Relaxed surfaces of Mg5Te2Bi2 (P42/nmc)

Miller indices refer to the conventional cell with roughly a = 4.6 Å, c = 26.7 Å. A slab's termination, or an adsorbate's site, needn't be the most stable one. Unless it was free, the lattice is the bulk crystal's, which may come from another functional.

A (001) slab (8 Bi, 20 Mg and 8 Te atoms), relaxed in r2SCAN+rVV10:
36
Lattice="6.6488 0 0 0 6.6488 0 0 0 40.4711" pbc="T T F"
Te 1.623 1.701 8.734
Te 5.025 4.948 8.734
Mg 3.324 0 9.942
Mg 0 0 10.129
Mg 3.324 3.324 10.129
Bi 4.977 1.652 11.981
Bi 1.672 4.996 11.981
Mg 0 3.324 13.607
Mg 3.324 0 13.675
Mg 0 0 13.794
Mg 3.324 3.324 13.794
Bi 1.639 1.686 15.455
Bi 5.01 4.963 15.455
Mg 3.324 0 17.139
Mg 0 3.324 17.186
Te 4.976 1.652 18.697
Te 1.673 4.997 18.697
Mg 0 0 20.236
Mg 3.324 3.324 20.236
Te 1.652 1.673 21.774
Te 4.997 4.976 21.774
Mg 3.324 0 23.286
Mg 0 3.324 23.332
Bi 4.963 1.639 25.017
Bi 1.686 5.01 25.017
Mg 0 0 26.677
Mg 3.324 3.324 26.677
Mg 0 3.324 26.796
Mg 3.324 0 26.864
Bi 1.652 1.672 28.49
Bi 4.996 4.977 28.49
Mg 0 0 30.342
Mg 3.324 3.324 30.342
Mg 0 3.324 30.529
Te 4.948 1.623 31.738
Te 1.701 5.025 31.738

A (001) slab (4 Bi, 10 Mg and 4 Te atoms), relaxed in r2SCAN+rVV10 with the first 11 atoms held:
18
Lattice="4.7014 0 0 0 4.7014 0 0 0 38.7721" pbc="T T F"
Te 0 2.351 11.831
Mg 0 0 13.363
Bi 2.351 0 15.062
Mg 2.351 2.351 16.698
Mg 0 0 16.901
Bi 0 2.351 18.537
Mg 2.351 2.351 20.236
Te 2.351 0 21.767
Mg 0 0 23.302
Te 0 2.351 24.837
Mg 2.351 2.351 26.368
Mg 0 0 7.127
Te 2.351 0 8.72
Mg 2.351 2.351 10.314
Bi 2.351 0 28.081
Mg 0 0 29.922
Mg 2.351 2.351 29.936
Bi 0 2.351 31.78

A (118) slab (20 Bi, 50 Mg and 20 Te atoms), relaxed in r2SCAN+rVV10 with the first 18 atoms held:
90
Lattice="6.6488 0 0 0 37.2004 0 0 0 24.0223" pbc="T T F"
Te 1.662 4.225 11.946
Mg 0 6.485 11.879
Bi 1.662 8.861 11.931
Mg 0 11.193 11.939
Te 1.662 22.826 11.946
Mg 3.324 25.085 11.879
Bi 1.662 27.461 11.931
Mg 3.324 29.793 11.939
Mg 0 1.964 12.011
Mg 3.324 20.564 12.011
Mg 3.324 11.335 12.084
Bi 1.662 13.667 12.091
Mg 3.324 16.043 12.143
Te 1.662 18.302 12.076
Mg 0 29.935 12.084
Bi 1.662 32.267 12.091
Mg 0 34.643 12.143
Te 1.662 36.903 12.076
Bi 1.244 18.435 6.934
Bi 2.08 37.035 6.934
Bi 1.579 13.701 7.143
Bi 1.745 32.301 7.143
Te 1.84 8.785 7.175
Te 1.485 27.385 7.175
Te 1.811 4.263 7.337
Te 1.513 22.864 7.337
Mg 6.557 15.994 7.434
Mg 3.416 34.595 7.434
Mg 2.913 16.352 7.806
Mg 0.411 34.952 7.806
Mg 0.601 11.085 7.892
Mg 2.723 29.685 7.892
Mg 0.537 1.948 8.015
Mg 0.491 6.548 7.974
Mg 2.788 20.548 8.015
Mg 2.833 25.148 7.974
Mg 3.331 8.825 9.508
Mg 3.254 13.608 9.53
Mg 6.642 27.425 9.508
Mg 0.07 32.208 9.53
Mg 3.34 4.23 9.641
Bi 4.926 11.262 9.565
Mg 6.633 22.83 9.641
Bi 5.047 29.862 9.565
Te 5.02 1.97 9.747
Te 4.963 6.542 9.669
Mg 6.63 13.742 9.712
Mg 0.145 18.42 9.653
Te 4.953 20.57 9.747
Te 5.011 25.142 9.669
Mg 3.343 32.342 9.712
Mg 3.179 37.02 9.653
Bi 4.935 16.087 9.781
Bi 5.039 34.688 9.781
Bi 5.039 6.44 14.242
Bi 4.935 25.041 14.242
Te 5.02 1.957 14.275
Mg 3.343 8.786 14.31
Te 4.953 20.558 14.275
Mg 6.63 27.386 14.31
Mg 3.179 4.108 14.369
Te 5.011 15.986 14.353
Mg 6.633 18.298 14.381
Mg 0.145 22.708 14.369
Te 4.963 34.586 14.353
Mg 3.34 36.898 14.381
Mg 0.07 8.92 14.492
Bi 5.047 11.266 14.457
Mg 6.642 13.703 14.514
Mg 3.254 27.52 14.492
Bi 4.926 29.866 14.457
Mg 3.331 32.303 14.514
Mg 0.537 1.98 16.007
Mg 2.833 15.98 16.048
Mg 2.788 20.58 16.007
Mg 0.491 34.58 16.048
Mg 2.723 11.443 16.13
Mg 0.601 30.043 16.13
Mg 0.411 6.176 16.216
Mg 2.913 24.776 16.216
Mg 3.416 6.533 16.589
Mg 6.557 25.134 16.589
Te 1.513 18.264 16.685
Te 1.811 36.865 16.685
Te 1.485 13.743 16.848
Te 1.84 32.343 16.848
Bi 1.745 8.827 16.879
Bi 1.579 27.427 16.879
Bi 2.08 4.093 17.088
Bi 1.244 22.693 17.088
